Relaxed structures from a DFT study of Sc in place of Ga paired with a vacancy of N at the 180° domain wall on (21-30) in wurtzite GaN

They can include metastable forms and reference structures, such as a clean host or a free molecule. Learned potentials proposed many of the starting structures, and made any amorphous part.

The defect with the wall at one place (Ga107N107Sc, charge +1), relaxed in r2SCAN+rVV10:
215
Lattice="10.3488 0 0 0 8.4054 0 -0.0001 2.9988 28.1843" pbc="T T T"
N 2.784 0.245 0.389
N 7.957 0.245 0.39
Ga 4.759 0.26 0.395
Ga 9.932 0.26 0.395
N 0.196 2.03 0.74
Ga 2.172 2.014 0.741
N 5.371 2.03 0.741
Ga 7.346 2.014 0.742
N 2.781 5.659 1.44
Ga 4.761 5.662 1.449
N 7.954 5.658 1.443
Ga 9.934 5.662 1.448
Ga 2.152 7.444 1.743
Ga 7.326 7.444 1.746
N 0.213 7.452 1.756
N 5.388 7.452 1.758
Ga 4.739 2.651 2.444
Ga 9.913 2.651 2.443
N 2.797 2.652 2.452
N 7.971 2.652 2.455
N 0.211 4.443 2.8
Ga 2.154 4.448 2.787
N 5.386 4.443 2.803
Ga 7.328 4.448 2.793
N 2.794 8.054 3.485
Ga 4.741 8.057 3.489
N 7.968 8.054 3.489
Ga 9.915 8.057 3.487
N 0.207 1.449 3.835
Ga 2.156 1.445 3.83
N 5.382 1.45 3.837
Ga 7.33 1.447 3.836
N 2.797 5.049 4.528
Ga 4.744 5.049 4.53
N 7.969 5.047 4.538
Ga 9.916 5.05 4.525
N 0.209 6.85 4.87
Ga 2.159 6.85 4.861
N 5.384 6.85 4.873
Ga 7.333 6.851 4.868
N 2.798 2.049 5.567
Ga 4.746 2.049 5.563
N 7.971 2.05 5.575
Ga 9.92 2.048 5.56
N 0.21 3.848 5.911
Ga 2.159 3.849 5.903
N 5.386 3.848 5.921
Ga 7.334 3.849 5.92
N 2.799 7.451 6.603
Ga 4.747 7.451 6.598
N 7.972 7.452 6.611
Ga 9.921 7.451 6.595
N 0.212 0.845 6.95
Ga 2.16 0.845 6.94
N 5.386 0.846 6.956
Ga 7.335 0.847 6.951
N 2.803 4.45 7.644
Ga 4.752 4.45 7.645
Ga 9.921 4.451 7.632
N 7.97 4.449 7.673
N 0.211 6.25 7.985
Ga 2.159 6.25 7.972
N 5.386 6.253 7.996
Ga 7.332 6.256 7.989
N 2.797 1.444 8.684
Ga 4.744 1.447 8.674
N 7.979 1.445 8.695
Ga 9.926 1.447 8.67
N 0.21 3.249 9.018
Ga 2.158 3.245 9.004
N 5.392 3.241 9.043
Ga 7.336 3.235 9.044
Ga 9.92 6.846 9.71
N 2.804 6.853 9.717
Ga 4.747 6.853 9.72
N 7.977 6.867 9.737
N 0.212 8.637 10.063
Ga 2.156 8.642 10.057
N 5.397 8.652 10.069
Ga 7.335 8.668 10.081
N 2.828 3.854 10.748
Ga 9.915 3.854 10.741
N 7.971 3.831 10.817
Ga 4.766 3.866 10.755
N 0.195 5.637 11.077
Ga 2.174 5.638 11.056
N 5.378 5.646 11.083
Ga 7.357 5.636 11.067
N 2.82 9.26 11.765
Ga 4.796 9.266 11.772
N 7.94 9.3 11.821
Ga 9.923 9.28 11.753
Ga 2.194 2.613 12.048
N 0.243 2.628 12.057
N 5.396 2.664 12.188
Ga 7.361 2.681 12.267
N 7.416 6.213 12.93
Ga 0.242 6.297 12.899
N 2.219 6.268 12.903
Ga 5.445 6.257 12.917
Ga 2.854 8.03 13.26
N 4.832 8.03 13.268
Ga 8.024 8.004 13.272
N 9.992 8.058 13.263
N 2.531 3.228 13.909
Ga 4.778 3.219 13.887
Sc 0.338 3.251 13.987
Ga 8.047 4.971 14.262
Ga 2.842 5.141 14.297
N 4.793 5.076 14.288
N 9.977 5.134 14.304
Ga 0.26 8.605 15.002
N 2.206 8.62 14.985
Ga 5.458 8.638 14.978
N 7.396 8.675 14.967
Ga 8.046 2.07 15.294
Ga 2.84 1.97 15.412
N 4.794 2.009 15.353
N 9.974 1.973 15.411
N 2.205 5.641 16.038
Ga 5.455 5.632 16.028
N 7.399 5.618 15.987
Ga 0.255 5.662 16.065
Ga 2.866 7.435 16.395
N 4.815 7.436 16.363
Ga 8.031 7.442 16.363
N 9.971 7.442 16.401
N 7.394 2.649 17.024
Ga 0.253 2.626 17.127
N 2.203 2.639 17.086
Ga 5.45 2.646 17.068
Ga 2.856 4.44 17.427
N 4.803 4.44 17.402
Ga 8.03 4.446 17.414
N 9.976 4.436 17.42
Ga 0.268 8.047 18.132
N 2.22 8.046 18.108
Ga 5.443 8.042 18.109
N 7.39 8.037 18.087
N 4.81 9.847 18.443
Ga 8.027 9.838 18.444
Ga 2.862 9.841 18.482
N 9.971 9.837 18.488
N 2.218 5.042 19.146
N 7.39 5.042 19.134
Ga 0.269 5.043 19.164
Ga 5.441 5.043 19.151
Ga 2.857 6.842 19.506
N 4.805 6.844 19.487
Ga 8.031 6.843 19.495
N 9.979 6.841 19.499
Ga 0.268 10.446 20.218
N 2.218 10.447 20.194
Ga 5.444 10.446 20.191
N 7.392 10.446 20.167
Ga 2.858 3.843 20.544
N 4.806 3.842 20.526
Ga 8.031 3.841 20.533
N 9.979 3.842 20.536
Ga 0.269 7.445 21.24
N 2.219 7.446 21.226
Ga 5.445 7.445 21.231
N 7.393 7.445 21.217
Ga 2.859 9.244 21.587
N 4.808 9.246 21.569
Ga 8.031 9.246 21.573
N 9.979 9.243 21.584
Ga 0.27 4.444 22.276
N 2.219 4.444 22.265
Ga 5.445 4.443 22.269
N 7.394 4.443 22.257
Ga 2.859 6.244 22.619
N 4.808 6.243 22.608
Ga 8.033 6.244 22.614
N 9.981 6.243 22.615
Ga 0.27 9.846 23.322
N 2.22 9.847 23.31
Ga 5.445 9.847 23.312
N 7.395 9.848 23.3
N 4.809 3.244 23.647
Ga 8.036 3.243 23.649
Ga 2.862 3.243 23.653
N 9.983 3.244 23.652
N 2.222 6.843 24.344
Ga 5.449 6.847 24.346
N 7.396 6.843 24.34
Ga 0.274 6.847 24.35
Ga 2.864 8.641 24.693
N 4.811 8.645 24.692
Ga 8.038 8.642 24.689
N 9.984 8.643 24.697
Ga 0.276 3.845 25.393
Ga 5.45 3.844 25.389
N 7.393 3.85 25.376
N 2.219 3.85 25.379
Ga 2.866 5.642 25.736
N 4.808 5.64 25.726
Ga 8.04 5.642 25.735
N 9.981 5.64 25.729
N 2.217 9.246 26.423
N 7.391 9.246 26.421
Ga 0.278 9.254 26.438
Ga 5.453 9.254 26.435
Ga 2.845 11.036 26.732
N 4.824 11.04 26.739
Ga 8.018 11.036 26.731
N 9.998 11.04 26.741
Ga 0.257 6.279 27.439
N 2.233 6.263 27.439
Ga 5.433 6.279 27.438
N 7.408 6.262 27.439
Ga 2.846 8.032 27.785
N 4.821 8.048 27.79
Ga 8.019 8.033 27.785
N 9.994 8.048 27.791

The defect with the wall at one place (Ga107N107Sc, charge +1), relaxed in r2SCAN+rVV10:
215
Lattice="10.3488 0 0 0 8.4054 0 -0.0001 2.9988 28.1843" pbc="T T T"
N 2.784 0.245 0.389
N 7.957 0.245 0.39
Ga 4.759 0.261 0.395
Ga 9.932 0.261 0.396
N 0.196 2.031 0.741
Ga 2.172 2.014 0.741
N 5.371 2.031 0.741
Ga 7.346 2.015 0.742
N 2.781 5.659 1.439
Ga 4.76 5.663 1.448
N 7.954 5.659 1.441
Ga 9.933 5.663 1.447
Ga 2.151 7.444 1.743
Ga 7.325 7.445 1.745
N 0.213 7.452 1.757
N 5.387 7.453 1.758
Ga 4.738 2.651 2.444
Ga 9.912 2.652 2.443
N 2.797 2.653 2.452
N 7.971 2.653 2.455
N 0.21 4.444 2.798
Ga 2.153 4.449 2.786
N 5.385 4.444 2.802
Ga 7.327 4.449 2.791
N 2.793 8.055 3.485
Ga 4.739 8.058 3.488
N 7.967 8.055 3.489
Ga 9.914 8.058 3.487
N 0.206 1.45 3.835
Ga 2.154 1.446 3.83
Ga 7.329 1.447 3.835
N 5.381 1.45 3.837
N 7.968 5.049 4.535
N 2.795 5.051 4.527
Ga 4.741 5.051 4.528
Ga 9.915 5.051 4.523
N 0.207 6.851 4.871
Ga 2.157 6.852 4.862
N 5.382 6.852 4.873
Ga 7.332 6.853 4.867
N 2.796 2.05 5.567
Ga 4.744 2.05 5.562
Ga 9.918 2.049 5.559
N 7.969 2.051 5.575
N 0.208 3.849 5.907
N 5.384 3.849 5.918
Ga 2.157 3.85 5.9
Ga 7.331 3.851 5.915
N 2.796 7.453 6.604
Ga 4.744 7.454 6.597
N 7.97 7.454 6.611
Ga 9.918 7.454 6.596
Ga 2.157 0.847 6.94
N 0.209 0.847 6.951
N 5.383 0.848 6.957
Ga 7.332 0.848 6.95
N 2.8 4.452 7.639
Ga 4.747 4.452 7.639
Ga 9.916 4.452 7.626
N 7.967 4.452 7.666
N 0.207 6.249 7.987
Ga 2.156 6.25 7.976
N 5.383 6.253 7.994
Ga 7.331 6.258 7.99
N 2.794 1.449 8.687
Ga 4.743 1.448 8.677
N 7.975 1.45 8.697
Ga 9.924 1.448 8.675
N 5.388 3.247 9.037
Ga 7.333 3.242 9.038
N 0.207 3.256 9.012
Ga 2.155 3.253 9.003
N 2.794 6.847 9.72
Ga 9.916 6.847 9.707
Ga 4.742 6.857 9.709
N 7.968 6.862 9.739
Ga 2.152 8.641 10.048
N 0.204 8.639 10.064
N 5.387 8.657 10.076
Ga 7.331 8.667 10.074
N 2.82 3.864 10.743
Ga 4.76 3.862 10.747
Ga 9.913 3.853 10.733
N 7.964 3.843 10.804
N 0.204 5.646 11.113
Ga 2.146 5.651 11.098
N 5.385 5.652 11.104
Ga 7.325 5.65 11.105
N 2.822 9.241 11.793
Ga 4.76 9.24 11.803
N 7.963 9.285 11.845
Ga 9.908 9.255 11.784
N 0.234 2.62 12.038
Ga 2.19 2.618 12.036
N 5.388 2.653 12.171
Ga 7.354 2.686 12.233
N 7.94 6.233 12.832
N 2.777 6.282 12.81
Ga 4.761 6.289 12.802
Ga 9.913 6.306 12.813
N 5.373 8.049 13.175
Ga 7.346 8.021 13.169
N 0.186 8.072 13.171
Ga 2.16 8.05 13.155
N 2.511 3.223 13.901
Ga 4.825 3.223 13.884
Sc 0.331 3.244 13.97
Ga 8.022 4.909 14.279
Ga 2.819 5.107 14.326
N 4.827 5.056 14.302
N 10.009 5.11 14.326
Ga 0.239 8.61 15.042
N 2.22 8.624 15.016
Ga 5.434 8.645 15.019
N 7.412 8.678 14.996
Ga 8.053 2.049 15.319
Ga 2.842 1.971 15.399
N 4.794 2.017 15.35
N 9.97 1.977 15.416
N 2.205 5.645 16.045
Ga 5.465 5.629 16.018
N 7.404 5.616 15.983
Ga 0.259 5.656 16.064
Ga 2.869 7.436 16.391
N 4.813 7.426 16.367
Ga 8.034 7.436 16.355
N 9.969 7.431 16.408
N 7.394 2.651 17.034
Ga 0.26 2.63 17.131
N 2.209 2.642 17.082
Ga 5.451 2.651 17.073
Ga 2.863 4.439 17.432
N 4.809 4.443 17.403
Ga 8.035 4.446 17.418
N 9.98 4.436 17.427
Ga 0.273 8.045 18.138
N 2.223 8.043 18.111
Ga 5.448 8.039 18.113
N 7.394 8.032 18.086
N 4.812 9.845 18.442
Ga 8.03 9.834 18.448
Ga 2.863 9.84 18.478
N 9.975 9.836 18.488
N 2.222 5.042 19.148
N 7.393 5.042 19.136
Ga 0.273 5.042 19.168
Ga 5.445 5.043 19.152
Ga 2.86 6.843 19.508
N 4.808 6.843 19.489
Ga 8.034 6.843 19.497
N 9.982 6.84 19.503
Ga 0.271 10.445 20.218
N 2.221 10.446 20.193
Ga 5.446 10.445 20.191
N 7.394 10.444 20.169
Ga 2.861 3.842 20.544
N 4.809 3.841 20.526
Ga 8.033 3.84 20.534
N 9.982 3.841 20.539
Ga 0.272 7.444 21.243
N 2.221 7.445 21.229
Ga 5.447 7.444 21.232
N 7.396 7.444 21.219
Ga 2.861 9.244 21.586
N 4.81 9.245 21.569
Ga 8.033 9.245 21.575
N 9.981 9.242 21.585
Ga 0.272 4.443 22.278
N 2.221 4.444 22.265
Ga 5.448 4.442 22.269
N 7.396 4.442 22.257
Ga 2.861 6.243 22.621
N 4.81 6.243 22.609
Ga 8.035 6.243 22.615
N 9.983 6.242 22.616
Ga 0.272 9.846 23.323
N 2.223 9.847 23.31
Ga 5.447 9.847 23.313
N 7.397 9.847 23.301
N 4.811 3.244 23.648
Ga 8.038 3.243 23.649
Ga 2.864 3.243 23.654
N 9.984 3.243 23.653
N 2.224 6.843 24.345
Ga 5.45 6.846 24.346
N 7.398 6.843 24.341
Ga 0.275 6.847 24.351
Ga 2.866 8.641 24.693
N 4.812 8.644 24.692
Ga 8.039 8.641 24.689
N 9.985 8.643 24.698
Ga 0.277 3.845 25.394
N 2.22 3.85 25.38
Ga 5.452 3.844 25.39
N 7.394 3.85 25.377
Ga 2.867 5.642 25.737
N 4.809 5.64 25.726
Ga 8.041 5.642 25.735
N 9.982 5.64 25.729
N 2.218 9.246 26.423
N 7.392 9.246 26.421
Ga 0.279 9.255 26.438
Ga 5.454 9.255 26.435
Ga 2.845 11.036 26.732
N 4.825 11.04 26.739
Ga 8.019 11.036 26.731
N 9.999 11.04 26.741
Ga 0.258 6.279 27.44
N 2.234 6.263 27.44
Ga 5.433 6.279 27.438
N 7.409 6.262 27.439
Ga 2.847 8.033 27.784
N 4.822 8.048 27.79
Ga 8.02 8.033 27.784
N 9.994 8.048 27.791

The defect with the wall at one place (Ga107N107Sc, charge +1), relaxed in r2SCAN+rVV10:
215
Lattice="10.3488 0 0 0 8.4054 0 -0.0001 2.9988 28.1843" pbc="T T T"
N 2.784 0.246 0.392
N 7.957 0.246 0.392
Ga 4.759 0.261 0.397
Ga 9.932 0.261 0.398
N 0.196 2.031 0.742
Ga 2.172 2.014 0.742
N 5.37 2.032 0.742
Ga 7.346 2.015 0.743
N 2.781 5.66 1.44
Ga 4.76 5.663 1.449
N 7.954 5.659 1.443
Ga 9.933 5.663 1.448
Ga 2.151 7.444 1.745
Ga 7.325 7.445 1.747
N 0.212 7.453 1.759
N 5.387 7.453 1.76
Ga 4.738 2.651 2.445
Ga 9.912 2.652 2.444
N 2.796 2.654 2.453
N 7.97 2.653 2.456
N 0.21 4.444 2.799
Ga 2.153 4.449 2.787
N 5.385 4.444 2.803
Ga 7.327 4.449 2.792
N 2.793 8.054 3.487
Ga 4.739 8.057 3.49
N 7.967 8.054 3.491
Ga 9.913 8.057 3.489
N 0.206 1.45 3.834
Ga 2.154 1.446 3.831
Ga 7.329 1.447 3.836
N 5.381 1.45 3.838
N 7.968 5.049 4.537
N 2.795 5.051 4.527
Ga 4.742 5.05 4.529
Ga 9.915 5.051 4.523
N 0.207 6.851 4.872
Ga 2.157 6.851 4.864
N 5.382 6.851 4.875
Ga 7.332 6.852 4.87
N 2.796 2.049 5.568
Ga 4.744 2.049 5.563
Ga 9.918 2.048 5.559
N 7.969 2.05 5.575
N 0.208 3.849 5.905
Ga 2.157 3.85 5.9
N 5.383 3.849 5.918
Ga 7.331 3.85 5.915
N 2.796 7.452 6.607
Ga 4.745 7.452 6.601
N 7.97 7.452 6.615
Ga 9.919 7.452 6.598
N 0.209 0.847 6.949
Ga 2.156 0.846 6.94
N 5.383 0.847 6.958
Ga 7.331 0.847 6.95
N 2.8 4.452 7.639
Ga 4.748 4.451 7.64
Ga 9.916 4.452 7.623
N 7.967 4.451 7.666
N 0.208 6.247 7.987
Ga 2.157 6.248 7.978
N 5.384 6.252 7.997
Ga 7.331 6.255 7.993
N 2.793 1.448 8.687
Ga 4.743 1.446 8.679
N 7.974 1.447 8.697
Ga 9.924 1.447 8.672
N 5.388 3.244 9.037
Ga 7.332 3.241 9.036
N 0.206 3.255 9.008
Ga 2.154 3.252 9.001
N 2.797 6.845 9.724
Ga 9.921 6.841 9.711
Ga 4.747 6.851 9.719
N 7.971 6.857 9.745
Ga 2.151 8.638 10.045
N 0.205 8.635 10.055
N 5.386 8.654 10.074
Ga 7.328 8.662 10.071
N 2.819 3.864 10.741
Ga 9.911 3.857 10.727
N 7.961 3.837 10.805
Ga 4.764 3.858 10.75
N 0.205 5.648 11.12
Ga 7.33 5.648 11.109
Ga 2.151 5.651 11.098
N 5.387 5.651 11.113
N 2.82 9.235 11.792
Ga 4.762 9.231 11.806
Ga 9.904 9.239 11.772
N 7.958 9.276 11.844
N 0.235 2.606 12.014
Ga 2.188 2.613 12.027
N 5.36 2.646 12.182
Ga 7.323 2.672 12.223
Ga 4.763 6.25 12.845
N 2.82 6.266 12.835
Ga 9.901 6.272 12.848
N 7.962 6.203 12.871
N 5.375 8.031 13.172
Ga 7.348 8.013 13.172
N 0.181 8.066 13.16
Ga 2.162 8.05 13.152
Sc 0.251 3.199 13.944
N 2.559 3.244 13.889
Ga 4.674 3.265 13.867
Ga 7.366 4.887 14.189
N 5.346 5.005 14.209
Ga 2.214 5.153 14.245
N 0.205 5.172 14.255
Ga 0.231 8.602 15.034
N 2.209 8.627 15.013
Ga 5.427 8.667 15.005
N 7.407 8.683 14.995
N 4.774 2.032 15.342
Ga 8.042 2.048 15.335
Ga 2.829 1.971 15.413
N 9.958 1.968 15.433
N 7.418 5.629 16.007
Ga 5.44 5.649 16.052
Ga 0.263 5.675 16.114
N 2.251 5.661 16.09
Ga 2.875 7.446 16.394
N 4.814 7.447 16.36
Ga 8.028 7.436 16.354
N 9.961 7.44 16.412
N 7.387 2.655 17.038
Ga 0.257 2.631 17.139
N 2.201 2.645 17.089
Ga 5.444 2.65 17.062
Ga 2.869 4.439 17.438
N 4.81 4.44 17.409
N 9.977 4.433 17.432
Ga 8.033 4.452 17.413
Ga 5.449 8.048 18.115
N 7.393 8.038 18.089
Ga 0.272 8.053 18.143
N 2.221 8.052 18.115
N 4.81 9.851 18.442
Ga 2.861 9.844 18.485
Ga 8.026 9.838 18.453
N 9.971 9.84 18.495
N 7.396 5.044 19.139
Ga 0.274 5.043 19.177
N 2.222 5.043 19.155
Ga 5.449 5.045 19.158
Ga 2.858 6.845 19.508
N 4.807 6.846 19.487
Ga 8.033 6.845 19.497
N 9.982 6.842 19.503
Ga 0.27 10.448 20.224
Ga 5.445 10.449 20.192
N 7.392 10.448 20.174
N 2.22 10.45 20.199
N 4.808 3.844 20.529
Ga 8.032 3.843 20.537
N 9.98 3.843 20.544
Ga 2.86 3.845 20.55
Ga 0.271 7.446 21.245
N 2.22 7.447 21.23
Ga 5.446 7.447 21.232
N 7.395 7.446 21.22
Ga 2.86 9.246 21.589
N 4.809 9.248 21.57
Ga 8.031 9.247 21.577
N 9.98 9.244 21.589
Ga 0.272 4.445 22.283
N 2.22 4.446 22.271
Ga 5.447 4.444 22.273
N 7.395 4.444 22.261
Ga 2.861 6.246 22.623
N 4.809 6.245 22.61
Ga 8.033 6.245 22.616
N 9.982 6.244 22.618
Ga 0.271 9.848 23.326
N 2.222 9.849 23.313
Ga 5.446 9.848 23.314
N 7.396 9.849 23.304
N 4.81 3.245 23.65
Ga 2.863 3.244 23.657
Ga 8.037 3.244 23.652
N 9.983 3.244 23.657
N 2.223 6.845 24.348
Ga 5.449 6.848 24.348
N 7.397 6.844 24.343
Ga 0.275 6.848 24.353
Ga 2.865 8.642 24.696
N 4.811 8.646 24.693
Ga 8.038 8.643 24.691
N 9.984 8.645 24.7
Ga 0.276 3.846 25.396
Ga 5.451 3.845 25.392
N 2.219 3.851 25.383
N 7.393 3.851 25.379
Ga 2.866 5.643 25.739
N 4.808 5.641 25.727
Ga 8.04 5.643 25.737
N 9.981 5.641 25.731
N 2.217 9.247 26.425
N 7.391 9.247 26.423
Ga 0.278 9.255 26.44
Ga 5.453 9.256 26.436
Ga 2.845 11.037 26.735
N 4.824 11.041 26.741
Ga 8.018 11.037 26.733
N 9.998 11.04 26.743
Ga 0.258 6.28 27.441
N 2.233 6.264 27.442
Ga 5.433 6.28 27.439
N 7.408 6.263 27.441
Ga 2.846 8.033 27.786
N 4.821 8.049 27.791
Ga 8.019 8.034 27.786
N 9.994 8.048 27.793

The defect with the wall at one place (Ga107N107Sc, charge +1), relaxed in r2SCAN+rVV10:
215
Lattice="10.3488 0 0 0 8.4054 0 -0.0001 2.9988 28.1843" pbc="T T T"
N 2.786 0.244 0.392
N 7.96 0.244 0.392
Ga 4.761 0.261 0.398
Ga 9.935 0.261 0.397
N 0.198 2.031 0.742
Ga 2.174 2.013 0.742
N 5.372 2.031 0.743
Ga 7.348 2.013 0.743
N 2.781 5.657 1.442
N 7.955 5.657 1.443
Ga 9.935 5.662 1.449
Ga 4.761 5.662 1.451
Ga 2.152 7.443 1.745
Ga 7.326 7.443 1.746
N 0.213 7.452 1.76
N 5.387 7.452 1.761
Ga 4.737 2.65 2.446
Ga 9.912 2.65 2.444
N 2.796 2.651 2.456
N 7.97 2.651 2.457
N 0.209 4.442 2.802
Ga 2.152 4.447 2.789
N 5.384 4.442 2.805
Ga 7.326 4.447 2.792
N 2.791 8.051 3.49
Ga 4.737 8.055 3.491
N 7.965 8.052 3.492
Ga 9.912 8.055 3.489
N 0.204 1.447 3.837
Ga 2.152 1.443 3.833
N 5.378 1.448 3.841
Ga 7.326 1.444 3.835
N 2.791 5.046 4.533
Ga 4.738 5.047 4.531
N 7.965 5.046 4.537
Ga 9.912 5.048 4.526
N 0.204 6.848 4.874
Ga 2.154 6.848 4.866
N 5.378 6.848 4.878
Ga 7.328 6.849 4.869
N 2.791 2.045 5.572
Ga 4.739 2.045 5.565
N 7.965 2.046 5.576
Ga 9.914 2.045 5.561
N 0.203 3.845 5.912
Ga 2.153 3.846 5.908
N 5.378 3.845 5.922
Ga 7.325 3.846 5.912
N 2.79 7.448 6.61
Ga 4.738 7.449 6.602
N 7.965 7.448 6.615
Ga 9.914 7.448 6.599
Ga 2.152 0.842 6.946
Ga 7.325 0.843 6.949
N 0.202 0.843 6.954
N 5.377 0.844 6.961
Ga 4.737 4.446 7.643
Ga 9.914 4.447 7.63
N 2.791 4.445 7.651
N 7.963 4.447 7.663
N 0.202 6.244 7.991
Ga 2.151 6.245 7.984
N 5.376 6.247 7.999
Ga 7.323 6.249 7.988
N 2.787 1.443 8.691
Ga 4.734 1.442 8.682
N 7.964 1.443 8.698
Ga 9.915 1.441 8.674
N 0.2 3.245 9.019
Ga 2.15 3.244 9.022
N 5.376 3.243 9.044
Ga 7.319 3.239 9.023
N 2.788 6.844 9.729
Ga 4.734 6.845 9.72
N 7.963 6.846 9.74
Ga 9.914 6.839 9.712
N 0.199 8.635 10.062
Ga 2.149 8.643 10.064
N 5.376 8.647 10.081
Ga 7.319 8.643 10.063
Ga 9.926 3.847 10.736
N 2.784 3.846 10.769
N 7.963 3.84 10.798
Ga 4.725 3.853 10.757
N 0.197 5.647 11.116
Ga 2.147 5.648 11.107
N 5.373 5.645 11.117
Ga 7.315 5.649 11.109
N 2.786 9.239 11.808
Ga 4.726 9.229 11.804
N 7.961 9.249 11.834
Ga 9.922 9.234 11.779
N 0.207 2.623 12.094
Ga 2.151 2.632 12.133
Ga 7.256 2.617 12.098
N 5.349 2.64 12.166
Ga 4.734 6.24 12.847
N 2.793 6.25 12.848
Ga 9.917 6.266 12.845
N 7.965 6.218 12.859
Ga 2.15 8.045 13.201
N 5.381 8.034 13.196
Ga 7.316 8.028 13.212
N 0.204 8.057 13.19
N 2.758 3.24 13.891
Ga 4.693 3.248 13.904
Sc 9.843 3.247 13.904
N 5.357 5.02 14.208
Ga 7.315 4.978 14.199
N 0.186 5.101 14.233
Ga 2.172 5.051 14.212
N 2.784 8.662 14.91
Ga 4.757 8.672 14.905
N 7.965 8.694 14.893
Ga 9.953 8.656 14.922
Ga 7.311 2.048 15.247
N 0.195 2.008 15.324
Ga 2.176 2.021 15.281
N 5.362 2.052 15.251
N 7.415 5.636 16.026
N 2.25 5.646 16.053
Ga 0.281 5.677 16.086
Ga 5.435 5.659 16.058
Ga 2.857 7.418 16.41
N 4.836 7.434 16.39
Ga 8.024 7.419 16.401
N 9.99 7.433 16.41
N 2.258 2.658 17.105
Ga 5.432 2.663 17.117
N 7.419 2.66 17.078
Ga 0.285 2.653 17.155
Ga 2.879 4.444 17.421
Ga 8.052 4.447 17.416
N 9.99 4.446 17.419
N 4.818 4.451 17.414
Ga 0.288 8.056 18.122
N 2.23 8.055 18.109
Ga 5.462 8.051 18.112
N 7.403 8.052 18.1
Ga 2.877 9.849 18.466
N 4.82 9.844 18.454
Ga 8.05 9.847 18.453
N 9.988 9.843 18.478
N 2.235 5.051 19.147
N 7.41 5.051 19.139
Ga 0.288 5.054 19.168
Ga 5.463 5.055 19.162
Ga 2.872 6.849 19.506
Ga 8.048 6.849 19.503
N 4.82 6.853 19.491
N 9.995 6.852 19.496
N 2.234 10.45 20.191
Ga 0.287 10.451 20.216
Ga 5.461 10.451 20.201
N 7.408 10.45 20.177
Ga 2.87 3.847 20.54
N 4.821 3.847 20.528
Ga 8.046 3.847 20.536
N 9.994 3.847 20.534
Ga 0.284 7.45 21.239
N 2.232 7.451 21.227
Ga 5.458 7.45 21.234
N 7.407 7.451 21.223
N 9.992 9.249 21.582
Ga 2.871 9.25 21.584
N 4.82 9.251 21.573
Ga 8.044 9.251 21.578
Ga 0.283 4.448 22.276
N 2.232 4.448 22.265
Ga 5.457 4.447 22.272
N 7.406 4.447 22.26
Ga 2.87 6.248 22.619
N 4.819 6.247 22.61
Ga 8.044 6.248 22.617
N 9.993 6.247 22.613
Ga 0.281 9.85 23.321
N 2.231 9.851 23.311
Ga 5.456 9.851 23.316
N 7.405 9.851 23.305
N 4.819 3.248 23.65
Ga 2.872 3.247 23.653
Ga 8.046 3.247 23.651
N 9.993 3.247 23.652
Ga 0.283 6.85 24.35
N 2.231 6.846 24.345
Ga 5.457 6.849 24.348
N 7.405 6.846 24.343
Ga 2.873 8.644 24.693
N 4.819 8.647 24.694
Ga 8.046 8.644 24.691
N 9.993 8.647 24.697
Ga 0.283 3.847 25.393
Ga 5.457 3.847 25.392
N 2.226 3.852 25.381
N 7.401 3.852 25.379
Ga 2.873 5.644 25.737
N 4.814 5.643 25.728
Ga 8.047 5.644 25.736
N 9.988 5.643 25.729
N 2.223 9.247 26.425
N 7.397 9.247 26.423
Ga 0.284 9.256 26.439
Ga 5.458 9.256 26.437
Ga 2.85 11.037 26.733
N 4.83 11.042 26.742
Ga 8.024 11.037 26.732
N 10.003 11.042 26.742
Ga 0.262 6.28 27.44
N 2.238 6.262 27.442
Ga 5.437 6.28 27.44
N 7.412 6.262 27.441
Ga 2.85 8.033 27.785
N 4.825 8.05 27.793
Ga 8.023 8.033 27.785
N 9.998 8.049 27.793
